Relaxed point defects in CaPr2Te4 (P2/m)

Each is one defect in a periodic cell, named by the atoms that it adds and removes. Nearby atoms may have rearranged, and its site needn't be the most stable one. Unless it was free, the lattice is the bulk crystal's, which may come from another functional.

One Te vacancy (Ca8Pr16Te31, charge +2), relaxed in r2SCAN+rVV10:
55
Lattice="5.3032 -9.055 7.3126 5.3032 9.055 7.3126 -4.9153 0 14.6113" pbc="T T T"
Te 3.897 -2.207 5.494
Te 3.895 2.206 5.494
Te 2.685 -4.378 9.044
Te -1.103 -2.226 9.055
Te 2.751 0.001 9.139
Te -1.102 2.23 9.061
Te 2.69 4.38 9.051
Pr 3.941 -6.528 10.762
Pr 3.941 6.525 10.77
Pr 0.144 -4.468 10.977
Pr 4.082 -2.208 10.988
Pr 0.181 -0.001 10.979
Pr 7.943 0 11.016
Pr 4.085 2.207 10.99
Pr 0.149 4.47 10.978
Te 1.53 -6.783 12.804
Te 5.359 -4.585 12.755
Te 1.463 -2.253 12.849
Te -2.378 -0.003 12.797
Te 5.416 -0.006 12.84
Te 1.465 2.25 12.849
Te 5.364 4.58 12.76
Te 1.527 6.785 12.809
Te 9.209 -2.284 12.883
Te 9.206 2.282 12.885
Ca 2.839 -4.517 14.624
Ca -4.91 -0.002 14.612
Ca 2.913 -0.002 14.61
Ca 2.838 4.517 14.625
Te -3.569 -2.253 16.438
Te 4.267 -2.278 16.408
Te 0.402 -0.003 16.392
Te -3.57 2.252 16.434
Te 4.268 2.277 16.407
Te 0.319 -4.516 16.473
Te 0.314 4.515 16.467
Te 8.163 -0.001 16.578
Pr -2.035 0 18.07
Pr 1.593 -6.79 18.312
Pr -2.253 -4.533 18.264
Pr 1.679 -2.289 18.298
Pr 5.503 0 18.291
Pr 1.676 2.289 18.293
Pr -2.254 4.53 18.264
Pr 1.592 6.789 18.305
Te 2.954 -4.541 20.14
Te 2.959 0.002 20.108
Te 2.946 4.54 20.133
Ca 0.396 -4.473 21.897
Ca 0.405 0 21.928
Ca 0.396 4.474 21.9
Ca 7.948 0.003 22.041
Te 1.773 -2.257 23.722
Te 1.774 2.256 23.722
Te 5.549 0.004 23.806

One Ca vacancy (Ca7Pr16Te32, charge -2), relaxed in r2SCAN+rVV10:
55
Lattice="5.3032 -9.055 7.3126 5.3032 9.055 7.3126 -4.9153 0 14.6113" pbc="T T T"
Te 3.918 -2.25 5.524
Te 0.078 0 5.456
Te 3.917 2.25 5.525
Ca 5.298 -4.574 7.306
Ca -2.456 -0.001 7.302
Ca 5.299 0 7.307
Ca 5.298 4.574 7.307
Te 2.743 -4.511 9.13
Te -1.084 -2.274 9.08
Te 2.771 0 9.134
Te -1.084 2.274 9.08
Te 2.744 4.512 9.13
Pr 4.081 -6.83 10.877
Pr 4.084 -2.268 10.95
Pr 4.084 2.267 10.949
Pr 4.081 6.83 10.878
Pr 0.193 -4.527 10.961
Pr 0.158 -0.001 10.955
Pr 7.997 -0.001 11.045
Te 5.351 -4.541 12.766
Te 1.472 -2.265 12.825
Te 9.212 -2.278 12.839
Te -2.335 0 12.774
Te 5.363 -0.001 12.786
Te 1.472 2.264 12.825
Te 9.214 2.277 12.836
Te 5.35 4.541 12.766
Ca 2.847 -4.532 14.615
Ca 2.848 0.001 14.615
Ca 2.846 4.531 14.616
Te -3.527 -2.276 16.385
Te 4.221 -2.263 16.406
Te 0.331 0.002 16.441
Te -3.526 2.278 16.384
Te 4.219 2.264 16.408
Te 0.338 -4.542 16.457
Te 8.022 0 16.451
Te 0.338 4.542 16.458
Pr -2.309 0 18.174
Pr 1.607 -6.828 18.348
Pr 5.496 -4.528 18.273
Pr 1.603 -2.272 18.277
Pr 5.534 0 18.278
Pr 1.603 2.273 18.279
Pr 1.606 6.828 18.351
Te 2.944 -4.515 20.1
Te 2.912 0 20.09
Te 2.944 4.513 20.101
Te 6.776 -2.276 20.152
Te 6.775 2.274 20.152
Te 1.768 -2.252 23.699
Te 1.768 2.251 23.699
Te 5.613 -0.001 23.769
Pr 3.039 -4.528 25.573
Pr 3.038 4.528 25.572

One Pr vacancy (Ca8Pr15Te32, charge -3), relaxed in r2SCAN+rVV10:
55
Lattice="5.3032 -9.055 7.3126 5.3032 9.055 7.3126 -4.9153 0 14.6113" pbc="T T T"
Te 0.013 0.004 5.515
Te 3.961 -2.311 5.551
Te 3.961 2.309 5.553
Ca 5.243 0 7.24
Te -1.089 -2.262 9.097
Te 2.748 -0.001 9.149
Te -1.089 2.261 9.097
Te 2.755 -4.536 9.175
Te 2.753 4.539 9.175
Pr 4.089 -2.281 10.941
Pr 4.089 2.281 10.939
Pr 4.163 -6.854 10.984
Pr 0.195 -0.001 10.958
Pr 4.166 6.853 10.989
Te 5.383 -4.513 12.797
Te 1.48 -2.263 12.819
Te 9.22 -2.254 12.828
Te -2.357 0 12.77
Te 5.377 -0.001 12.778
Te 1.481 2.26 12.82
Te 9.222 2.252 12.825
Te 5.382 4.507 12.799
Ca 2.848 -4.529 14.614
Ca 2.854 -0.001 14.644
Ca 2.847 4.527 14.615
Ca -4.852 -0.001 14.679
Te 0.313 -4.545 16.429
Te 4.248 -2.277 16.399
Te 0.378 -0.003 16.401
Te 4.248 2.274 16.398
Te 0.315 4.544 16.43
Te 8.064 -0.002 16.455
Pr 1.532 -2.202 18.244
Pr 1.531 2.198 18.244
Pr 1.606 -6.777 18.287
Pr 5.499 -4.515 18.272
Pr -2.262 -4.402 18.264
Pr 5.499 -0.001 18.271
Pr -2.261 4.399 18.263
Pr 5.498 4.512 18.27
Pr 1.606 6.773 18.292
Te 2.939 -4.521 20.053
Te 6.749 -2.276 20.144
Te 2.938 -0.003 20.091
Te 6.749 2.274 20.144
Te 2.94 4.514 20.056
Ca 0.389 -4.528 21.92
Ca 8.143 -0.001 21.898
Ca 0.389 4.527 21.922
Te 1.734 -6.745 23.678
Te 1.777 -2.254 23.716
Te 1.778 2.252 23.715
Te 1.734 6.745 23.678
Te 5.619 -0.004 23.762
Pr 3.041 -0.001 25.576

One Pr vacancy (Ca8Pr15Te32, charge -2, atomic moments summing to 0.6 μB), relaxed in r2SCAN+rVV10:
55
Lattice="5.3032 -9.055 7.3126 5.3032 9.055 7.3126 -4.9153 0 14.6113" pbc="T T T"
Pr 2.652 4.406 3.655
Te 3.96 -2.313 5.549
Te 0.038 0.004 5.5
Te 3.958 2.309 5.552
Ca 5.238 -0.002 7.238
Te -1.085 -2.26 9.091
Te 2.748 -0.002 9.145
Te -1.086 2.259 9.093
Te 2.759 -4.536 9.168
Te 2.757 4.535 9.174
Pr 4.091 -2.276 10.946
Pr 4.091 2.272 10.944
Pr 4.156 -6.841 10.983
Pr 0.195 -0.001 10.958
Pr 4.162 6.844 10.982
Te 5.383 -4.51 12.802
Te 1.478 -2.262 12.822
Te 9.221 -2.251 12.828
Te -2.356 0 12.774
Te 5.377 0 12.79
Te 9.221 2.249 12.826
Te 1.477 2.257 12.824
Te 5.383 4.508 12.799
Ca 2.848 -4.528 14.614
Ca 2.848 -0.002 14.649
Ca 2.847 4.526 14.614
Ca -4.846 0.001 14.681
Te 0.314 -4.547 16.425
Te 4.247 -2.276 16.402
Te 0.352 -0.004 16.418
Te 4.245 2.276 16.403
Te 0.312 4.546 16.429
Te 8.068 0.002 16.456
Pr 1.538 -2.216 18.246
Pr 1.533 2.209 18.249
Pr 1.604 -6.782 18.282
Pr 5.498 -4.521 18.271
Pr -2.259 -4.408 18.261
Pr 5.499 -0.001 18.271
Pr 5.499 4.518 18.27
Pr 1.605 6.782 18.287
Te 2.935 -4.523 20.06
Te 6.752 -2.279 20.14
Te 2.931 -0.005 20.087
Te 6.75 2.275 20.141
Te 2.937 4.517 20.057
Ca 0.39 -4.529 21.92
Ca 8.148 -0.001 21.893
Ca 0.389 4.527 21.921
Te 1.735 -6.743 23.681
Te 1.778 -2.252 23.715
Te 1.777 2.25 23.714
Te 1.737 6.745 23.679
Te 5.62 -0.003 23.753
Pr 3.041 -0.001 25.577

One interstitial Te atom (Ca8Pr16Te33, charge -2), relaxed in r2SCAN+rVV10:
57
Lattice="5.3032 -9.055 7.3126 5.3032 9.055 7.3126 -4.9153 0 14.6113" pbc="T T T"
Te 3.82 2.326 5.448
Te 3.837 -2.266 5.467
Te 0.161 0.015 5.456
Ca 5.064 -4.586 7.276
Ca 5.076 0.056 7.267
Ca 5.173 4.57 7.254
Ca -2.273 0.072 7.359
Te -1.033 -2.263 9.131
Te 6.032 -2.263 9.052
Te 2.641 -4.542 9.248
Te 2.651 0.015 9.239
Te -0.983 2.314 9.247
Te 2.731 4.532 9.215
Pr 4.09 -6.76 10.987
Pr 4.092 2.23 10.983
Pr 4.112 6.79 10.982
Pr 0.155 -4.509 11.115
Pr 0.161 -0.018 11.104
Pr 0.222 4.542 11.139
Pr 3.943 -2.267 11.21
Te 5.47 -4.544 12.774
Te 9.156 -2.265 12.773
Te -2.468 -0.137 12.79
Te 5.461 0.008 12.78
Te 9.122 2.199 12.766
Te 5.476 4.506 12.756
Te 1.524 -6.764 12.928
Te 1.53 2.234 12.927
Te 1.598 6.791 12.952
Te 1.34 -2.261 13.06
Ca 10.481 -0.045 14.568
Ca 2.971 -4.535 14.708
Ca 2.965 0.011 14.712
Ca 3.043 4.452 14.667
Te -3.548 -2.263 16.341
Te 0.573 3.976 16.389
Te 0.404 -4.495 16.508
Te 4.29 -2.264 16.521
Te 0.389 -0.043 16.516
Te 8.043 -0.008 16.525
Te 4.327 2.214 16.555
Pr 1.436 6.793 17.976
Pr -2.238 0.034 18.163
Pr 1.644 -2.265 18.36
Pr 5.527 -0.013 18.442
Pr 1.707 -6.712 18.535
Pr 1.705 2.18 18.518
Te 2.823 4.656 20.104
Te 2.968 -4.41 20.283
Te 2.978 -0.111 20.275
Te 4.338 -2.27 23.269
Te 1.695 -6.808 23.6
Te 1.697 2.28 23.601
Te 5.867 0.554 23.72
Pr 3.105 -4.389 25.204
Pr 3.098 -0.135 25.207
Pr 3.074 4.495 25.465

One interstitial Te atom (Ca8Pr16Te33, charge -1, atomic moments summing to 0.6 μB), loosely relaxed in r2SCAN+rVV10:
57
Lattice="5.3032 -9.055 7.3126 5.3032 9.055 7.3126 -4.9153 0 14.6113" pbc="T T T"
Te 3.851 -2.269 5.448
Te 0.171 0.016 5.446
Te 3.835 2.329 5.436
Ca 5.062 0.078 7.248
Ca 5.06 -4.61 7.255
Ca 5.183 4.563 7.269
Ca -2.245 0.053 7.355
Te 6.027 -2.261 9.039
Te -1.029 -2.263 9.162
Te 2.667 -0.002 9.248
Te -0.974 2.302 9.241
Te 2.741 4.534 9.216
Te 2.665 -4.525 9.254
Pr 4.092 -6.766 10.983
Pr 4.091 2.237 10.978
Pr 4.114 6.791 10.988
Pr 0.168 -4.516 11.117
Pr 0.17 -0.008 11.112
Pr 0.229 4.542 11.128
Pr 3.938 -2.265 11.217
Te 9.139 2.193 12.749
Te 5.47 -4.543 12.78
Te 9.151 -2.264 12.789
Te -2.463 -0.121 12.801
Te 5.469 0.012 12.774
Te 5.479 4.506 12.751
Te 1.537 -6.773 12.929
Te 1.542 2.247 12.929
Te 1.596 6.79 12.958
Te 1.376 -2.262 13.059
Ca 10.488 -0.037 14.584
Ca 2.98 -4.547 14.715
Ca 2.982 0.024 14.714
Ca 3.066 4.473 14.666
Te -3.556 -2.263 16.342
Te 0.592 4.12 16.425
Te 0.404 -4.529 16.496
Te 4.3 -2.262 16.511
Te 0.402 -0.001 16.504
Te 8.048 -0.006 16.528
Te 4.334 2.226 16.555
Pr 1.466 6.79 18.068
Pr -2.242 0.029 18.151
Pr 1.64 -2.267 18.323
Pr 5.534 -0.011 18.437
Pr 1.702 -6.732 18.48
Pr 1.702 2.205 18.476
Te 2.839 4.641 20.116
Te 2.938 -4.448 20.228
Te 2.939 -0.079 20.225
Te 4.078 -2.285 23.245
Te 1.706 -6.793 23.603
Te 1.705 2.263 23.604
Te 5.889 0.409 23.74
Pr 3.065 -4.416 25.287
Pr 3.068 -0.112 25.277
Pr 3.066 4.499 25.457

One interstitial Ca atom (Ca9Pr16Te32, charge +2), relaxed in r2SCAN+rVV10:
57
Lattice="5.3032 -9.055 7.3126 5.3032 9.055 7.3126 -4.9153 0 14.6113" pbc="T T T"
Pr 2.652 0.002 3.655
Pr 2.611 4.5 3.747
Te 3.936 -2.265 5.522
Te 0.096 -0.006 5.467
Te 3.935 2.259 5.537
Ca 5.254 -4.544 7.322
Ca -2.41 0.012 7.287
Ca 5.256 0.013 7.324
Te 2.75 -4.52 9.141
Te -1.089 -2.266 9.087
Te 2.754 -0.007 9.147
Te -1.088 2.259 9.075
Te 2.784 4.537 9.121
Pr 0.235 4.501 10.862
Pr 4.151 6.789 10.92
Pr 4.074 -6.788 10.962
Pr 0.198 -4.53 10.957
Pr 4 -2.268 11.006
Pr 0.195 0.001 10.955
Pr 4.077 2.267 10.963
Pr 7.953 4.525 10.967
Pr 7.915 0.024 11.058
Te 5.369 -4.519 12.804
Te -2.374 0.03 12.776
Te 5.366 -0.011 12.8
Te 1.448 2.285 12.825
Te 9.238 2.265 12.847
Te 5.402 4.535 12.783
Te 1.419 -2.264 12.857
Te 9.228 -2.265 12.854
Ca 2.825 -4.535 14.605
Ca -4.894 0.007 14.616
Ca 2.825 0.008 14.606
Ca 2.896 4.511 14.601
Te 0.304 -4.559 16.444
Te -3.486 -2.262 16.367
Te 4.224 -2.264 16.383
Te 0.305 0.032 16.445
Te 8.087 -0.01 16.435
Te -3.518 2.285 16.397
Te 4.215 2.266 16.389
Te 0.291 4.543 16.439
Pr 1.58 -2.266 18.198
Pr 5.537 0.024 18.179
Pr 1.616 -6.794 18.265
Pr 1.618 2.261 18.271
Pr 1.655 6.789 18.336
Te 2.945 -4.513 20.094
Te 6.81 -2.266 20.101
Te 2.944 -0.024 20.098
Te 6.75 2.24 20.14
Te 2.931 4.495 20.092
Ca 4.268 -2.271 21.923
Ca 0.411 4.52 21.931
Te 1.727 -2.265 23.747
Te 1.787 2.241 23.709
Te 5.592 -0.023 23.75

One interstitial Pr atom (Ca8Pr17Te32, charge +3), loosely relaxed in r2SCAN+rVV10:
57
Lattice="5.3032 -9.055 7.3126 5.3032 9.055 7.3126 -4.9153 0 14.6113" pbc="T T T"
Pr 2.607 -4.488 3.696
Pr 2.548 0 3.83
Te 0.001 0.046 5.534
Te 3.904 -2.233 5.574
Te 3.888 2.298 5.58
Ca 5.189 -4.471 7.367
Ca 5.307 0.022 7.355
Ca 5.303 4.572 7.353
Te -1.15 -2.227 9.102
Te 2.753 0.049 9.137
Te 2.747 4.556 9.133
Te 6.566 -6.758 9.205
Te 2.707 -4.498 9.179
Pr 0.21 0.004 10.845
Pr 4.145 2.304 10.913
Pr 0.153 -4.485 10.974
Pr 4.026 -2.225 10.995
Pr 7.911 0.035 11.011
Pr 4.024 6.83 10.988
Pr 3.907 -6.753 11.07
Pr 7.85 -4.456 11.142
Te 5.305 -4.501 12.849
Te 1.391 -2.192 12.844
Te -2.392 0.047 12.813
Te 5.353 0.052 12.804
Te 1.495 2.302 12.787
Te 5.354 4.557 12.8
Te 9.205 -2.225 12.886
Te 9.206 2.301 12.873
Ca 2.751 -4.479 14.63
Ca 2.871 0.013 14.617
Pr -1.076 2.301 14.647
Ca 2.875 4.593 14.614
Ca 10.499 0.015 14.674
Te 4.169 -6.753 16.403
Te -3.553 -2.193 16.439
Te 4.153 -2.226 16.414
Te 4.149 2.304 16.426
Te 0.258 -4.447 16.486
Te 0.243 0.046 16.47
Te 8.012 0.052 16.485
Te 0.24 4.557 16.471
Pr 1.522 -6.753 18.213
Pr 5.511 -4.455 18.161
Pr 1.574 -2.228 18.305
Pr 5.455 0.035 18.283
Pr 1.572 6.835 18.302
Pr 1.623 2.302 18.394
Te 2.905 -4.498 20.133
Te 2.888 0.001 20.111
Te 2.89 4.608 20.112
Te 6.693 -2.259 20.157
Te 6.637 2.301 20.209
Ca 8.054 0.027 21.942
Te 1.804 2.3 23.702
Te 1.75 -2.262 23.754
Te 5.559 0.002 23.798

Te in place of one Ca atom (Ca7Pr16Te33, charge -2), relaxed in r2SCAN+rVV10:
56
Lattice="5.3032 -9.055 7.3126 5.3032 9.055 7.3126 -4.9153 0 14.6113" pbc="T T T"
Te 0.094 -0.025 5.431
Te 3.868 -2.237 5.47
Te 3.865 2.181 5.47
Ca -2.422 -0.025 7.289
Ca 5.247 -0.037 7.289
Te 5.229 -8.222 8.511
Te 2.752 -4.547 9.11
Te -1.066 -2.284 9.086
Te 2.754 -0.02 9.132
Te -1.06 2.262 9.059
Te 2.742 4.474 9.105
Pr 4.117 6.802 10.82
Pr 4.049 -6.83 10.91
Pr 4.079 -2.28 10.927
Pr 4.082 2.249 10.943
Pr 0.168 -0.004 10.961
Pr 7.952 4.493 11.004
Pr 8 -4.412 11.116
Te 5.34 -4.57 12.755
Te 1.475 -2.284 12.813
Te -2.319 0.031 12.771
Te 5.374 -0.03 12.763
Te 9.227 2.244 12.751
Te 1.476 2.261 12.825
Te 5.328 4.531 12.76
Te 1.515 6.761 12.82
Te 9.279 -2.206 12.906
Ca 2.83 -4.536 14.629
Ca 2.865 -0.018 14.605
Ca 2.842 4.521 14.624
Te -2.753 2.593 16.102
Te 0.316 -4.566 16.435
Te 4.195 -2.276 16.414
Te 7.764 -0.209 16.381
Te 0.345 -0.037 16.396
Te 4.208 2.243 16.416
Te 0.362 4.606 16.501
Pr -2.452 0.017 17.929
Pr 1.561 2.249 18.25
Pr 1.619 -6.83 18.288
Pr 5.5 -4.528 18.256
Pr 1.549 -2.281 18.252
Pr 5.488 4.511 18.259
Pr 5.452 -0.016 18.366
Pr 1.648 6.841 18.389
Te 2.934 -4.494 20.03
Te 2.855 -0.02 20.095
Te 6.769 2.249 20.143
Te 2.947 4.46 20.085
Ca 0.394 -4.62 21.901
Ca 0.365 4.455 21.887
Te 1.847 6.52 23.635
Te 1.76 -2.27 23.695
Te 1.75 2.2 23.69
Te 5.646 -0.039 23.752
Pr 3.083 -0.006 25.598

Te in place of one Ca atom (Ca7Pr16Te33, charge -1, atomic moments summing to 0.6 μB), loosely relaxed in r2SCAN+rVV10:
56
Lattice="5.3032 -9.055 7.3126 5.3032 9.055 7.3126 -4.9153 0 14.6113" pbc="T T T"
Te 3.875 -2.22 5.46
Te 0.089 -0.032 5.456
Te 3.869 2.202 5.49
Ca 5.254 -0.022 7.3
Te 5.312 -8.467 8.498
Te 2.778 -4.583 9.107
Te -1.075 -2.292 9.076
Te 2.752 -0.026 9.127
Te -1.066 2.26 9.059
Te 2.749 4.492 9.106
Pr 4.077 -6.855 10.909
Pr 4.07 -2.286 10.927
Pr 4.074 2.243 10.942
Pr 0.195 4.52 10.939
Pr 4.11 6.785 10.863
Pr 0.168 -0.01 10.957
Pr 7.965 4.47 11.005
Pr 7.997 -4.405 11.113
Te 5.342 -4.59 12.745
Te 1.471 -2.288 12.814
Te -2.333 0.024 12.761
Te 5.37 -0.033 12.761
Te 1.465 2.259 12.822
Te 9.236 2.263 12.811
Te 5.342 4.524 12.761
Te 1.501 6.766 12.814
Te 9.276 -2.208 12.907
Ca 2.835 -4.535 14.626
Ca 2.855 -0.012 14.596
Ca 2.834 4.514 14.616
Ca 2.86 9.026 14.617
Te -2.879 2.579 16.087
Te 7.795 -0.156 16.35
Te 0.302 -4.56 16.423
Te 4.222 -2.26 16.4
Te 0.315 -0.008 16.39
Te 4.21 2.239 16.411
Te 0.326 4.58 16.486
Pr -2.402 0.025 18.039
Pr 1.554 -2.273 18.222
Pr 1.62 -6.83 18.289
Pr 1.569 2.258 18.254
Pr 5.491 4.514 18.25
Pr 5.426 -0.015 18.37
Pr 1.639 6.84 18.368
Te 2.928 -4.477 20.019
Te 2.86 -0.02 20.095
Te 6.802 2.246 20.121
Te 2.948 4.475 20.081
Ca 0.385 -4.516 21.857
Ca 0.37 4.468 21.887
Te 1.86 6.581 23.644
Te 1.771 -2.259 23.704
Te 1.765 2.22 23.695
Te 5.627 -0.031 23.755
Pr 3.083 0 25.618

Te in place of one Pr atom (Ca8Pr15Te33, charge -1), relaxed in r2SCAN+rVV10:
56
Lattice="5.3032 -9.055 7.3126 5.3032 9.055 7.3126 -4.9153 0 14.6113" pbc="T T T"
Pr 2.614 -4.333 3.702
Pr 2.654 4.416 3.665
Te 2.097 -1.073 4.055
Te 3.924 2.231 5.514
Te 0.07 0.136 5.574
Ca 5.218 4.414 7.235
Te -1.101 2.244 9.037
Te 2.731 -4.481 9.118
Te -1.098 -2.269 9.101
Te 2.776 0.029 9.134
Te 2.769 4.546 9.172
Pr 4.099 -6.719 10.843
Pr 4.084 -2.25 10.947
Pr 0.193 0.002 10.944
Pr 7.932 0.007 11
Pr 4.075 2.273 10.974
Pr 4.158 6.771 10.96
Te -2.371 0.053 12.738
Te 5.355 -4.519 12.774
Te 1.462 -2.257 12.817
Te 9.197 -2.256 12.845
Te 5.364 0.009 12.803
Te 1.451 2.261 12.828
Te 9.194 2.336 12.807
Te 5.369 4.506 12.837
Ca 2.827 -4.515 14.606
Ca 2.816 4.516 14.638
Ca 2.812 0.001 14.65
Te 4.291 -2.274 16.372
Te 0.326 -0.031 16.448
Te -3.517 2.224 16.419
Te 4.247 2.278 16.399
Te 0.305 4.556 16.446
Te 0.278 -4.469 16.461
Te 8.108 -0.024 16.464
Pr 1.655 -2.178 18.212
Pr 5.52 0.009 18.248
Pr 1.534 2.199 18.232
Pr 1.585 -6.74 18.254
Pr 5.489 -4.538 18.261
Pr 5.471 4.516 18.295
Pr 1.594 6.781 18.321
Te 2.949 -4.515 20.066
Te 6.801 -2.278 20.103
Te 2.992 0.034 20.087
Te 6.827 2.242 20.133
Te 2.92 4.503 20.085
Te -0.726 -2.291 20.362
Ca 0.38 -8.952 21.877
Ca 0.471 0.128 21.946
Ca 0.488 -4.636 22.007
Ca 8.022 -0.064 21.987
Te 1.727 6.766 23.359
Te 1.787 -2.247 23.721
Te 5.576 0.002 23.791
Te 1.808 2.344 23.779

Te in place of one Pr atom (Ca8Pr15Te33, charge -3), loosely relaxed in r2SCAN+rVV10:
56
Lattice="5.3032 -9.055 7.3126 5.3032 9.055 7.3126 -4.9153 0 14.6113" pbc="T T T"
Te 1.511 -0.956 3.421
Pr 2.613 -4.155 3.656
Pr 2.659 4.454 3.668
Te 3.91 -6.722 5.546
Te 3.895 2.19 5.459
Te -0.028 0.103 5.802
Ca 5.172 4.348 7.218
Te -1.105 -2.266 9.128
Te -1.113 2.272 9.123
Te 2.782 -4.559 9.22
Te 2.781 0.01 9.168
Te 2.752 4.518 9.163
Pr 4.232 -6.871 10.991
Pr 4.095 -2.277 10.966
Pr 0.203 0.008 10.953
Pr 4.098 2.285 10.971
Pr 4.11 6.815 10.957
Pr 7.95 0.058 11.052
Te 5.389 -4.51 12.819
Te 1.473 -2.262 12.833
Te -2.339 0.047 12.754
Te 5.36 0.007 12.818
Te 1.479 2.265 12.838
Te 5.372 4.525 12.809
Te 9.215 -2.245 12.865
Ca 2.846 -4.522 14.638
Ca 2.845 4.54 14.627
Ca -4.787 0.014 14.732
Ca 2.839 -0.003 14.659
Te 4.284 -2.27 16.405
Te 0.368 -0.053 16.414
Te 8.091 0.016 16.446
Te 4.251 2.281 16.394
Te 0.317 4.573 16.44
Te 0.349 -4.506 16.487
Pr 1.509 2.175 18.2
Pr 1.583 -6.733 18.334
Pr 5.489 -4.524 18.289
Pr 1.605 -2.194 18.296
Pr 5.521 0.016 18.26
Pr 5.502 4.51 18.291
Pr 1.601 6.786 18.332
Te 2.902 4.442 20.014
Te 2.983 -4.511 20.105
Te 6.766 -2.257 20.146
Te 2.984 0.053 20.098
Te 6.795 2.272 20.138
Te -0.784 -2.296 20.298
Ca 0.41 0.051 21.911
Ca 0.424 -4.513 21.969
Ca 8.021 -0.012 21.979
Te 2.119 6.477 22.999
Te 1.794 -6.653 23.656
Te 1.799 -2.205 23.773
Te 5.583 0.022 23.836
Te 1.797 2.313 23.779

Te in place of one Pr atom (Ca8Pr15Te33, charge -2, atomic moments summing to 0.6 μB), relaxed in r2SCAN+rVV10:
56
Lattice="5.3032 -9.055 7.3126 5.3032 9.055 7.3126 -4.9153 0 14.6113" pbc="T T T"
Pr 2.624 -4.254 3.684
Te 1.798 -1.033 3.719
Pr 2.656 4.426 3.662
Te 3.898 2.184 5.473
Te 0.023 0.154 5.722
Ca 5.17 4.351 7.218
Te -1.104 -2.263 9.116
Te 2.772 0.021 9.149
Te -1.101 2.263 9.068
Te 2.745 -4.51 9.179
Te 2.776 4.547 9.181
Pr 4.145 -6.765 10.941
Pr 0.199 0.01 10.945
Pr 4.087 -2.255 10.96
Pr 7.936 0.029 11.014
Pr 4.091 2.276 10.968
Pr 4.195 6.801 10.958
Te -2.361 0.052 12.736
Te 5.381 -4.494 12.806
Te 9.202 -2.255 12.849
Te 1.463 -2.25 12.832
Te 5.367 0.01 12.813
Te 1.468 2.266 12.829
Te 9.202 2.335 12.819
Te 5.377 4.501 12.826
Te 1.513 6.785 12.792
Ca 2.838 -4.508 14.625
Ca 2.836 4.528 14.631
Ca 2.83 0.005 14.657
Te 4.289 -2.266 16.393
Te 0.358 -0.038 16.436
Te -3.53 2.284 16.398
Te 4.255 2.286 16.406
Te 0.312 4.558 16.441
Te 0.308 -4.479 16.462
Te 8.131 -0.004 16.475
Pr 1.528 2.186 18.225
Pr 1.589 -6.729 18.281
Pr 5.493 -4.526 18.271
Pr 1.624 -2.192 18.274
Pr 5.523 0.013 18.256
Pr 5.481 4.52 18.308
Pr 1.59 6.786 18.316
Te 2.982 -4.529 20.09
Te 2.995 0.038 20.102
Te 2.897 4.495 20.071
Te 6.786 2.268 20.15
Te -0.759 -2.334 20.332
Ca 0.421 -8.967 21.911
Ca 0.425 0.055 21.919
Ca 0.462 -4.58 21.993
Ca 8.028 -0.037 21.972
Te 1.884 6.625 23.161
Te 1.795 -2.237 23.755
Te 5.58 0.016 23.805
Te 1.801 2.316 23.766

Ca in place of one Te atom (Ca9Pr16Te31, charge +2), relaxed in r2SCAN+rVV10:
56
Lattice="5.3032 -9.055 7.3126 5.3032 9.055 7.3126 -4.9153 0 14.6113" pbc="T T T"
Pr 2.552 0.004 3.759
Te 0.019 0.016 5.512
Te 3.899 -2.247 5.562
Te 3.888 2.264 5.572
Ca 5.291 4.527 7.349
Ca 5.22 -4.516 7.362
Ca 5.293 0 7.351
Te 2.727 -4.546 9.171
Te 2.738 0.011 9.153
Te 2.738 4.516 9.159
Pr 0.188 -0.03 10.9
Pr 4.036 -6.791 10.986
Pr 4.034 -2.269 10.989
Pr 7.907 0.002 11.001
Pr 4.078 2.263 10.969
Pr 7.909 4.525 11.002
Pr 4.034 6.794 10.991
Pr 7.858 -4.532 11.071
Te 5.321 -4.544 12.82
Te 1.404 -2.252 12.849
Te -2.409 0.021 12.835
Te 5.35 0.002 12.811
Te 5.35 4.521 12.81
Te 9.201 -2.28 12.871
Te 1.399 2.256 12.861
Te 9.203 2.263 12.886
Ca 2.776 -4.523 14.64
Ca 2.839 -0.022 14.63
Ca 2.837 4.538 14.631
Ca 10.524 -0.01 14.678
Ca -1.183 2.26 14.731
Te 4.176 -6.795 16.417
Te 4.178 -2.269 16.417
Te -3.554 -2.233 16.431
Te 4.167 2.258 16.421
Te 4.171 6.785 16.408
Te 0.258 -4.498 16.48
Te 0.233 0.01 16.467
Te 8.031 0.017 16.482
Te 0.23 4.509 16.463
Pr 1.534 -6.787 18.237
Pr 5.486 -4.506 18.216
Pr 1.577 -2.266 18.299
Pr 5.458 -0.005 18.285
Pr 5.454 4.524 18.28
Pr 1.579 6.786 18.299
Pr 1.601 2.266 18.356
Te 2.893 -0.025 20.109
Te 6.744 2.259 20.145
Te 2.898 4.549 20.113
Te 2.896 -4.555 20.155
Te 6.707 -2.282 20.164
Ca 8.078 -0.011 21.95
Te 1.749 -2.296 23.744
Te 1.765 2.264 23.728
Te 5.565 -0.028 23.798
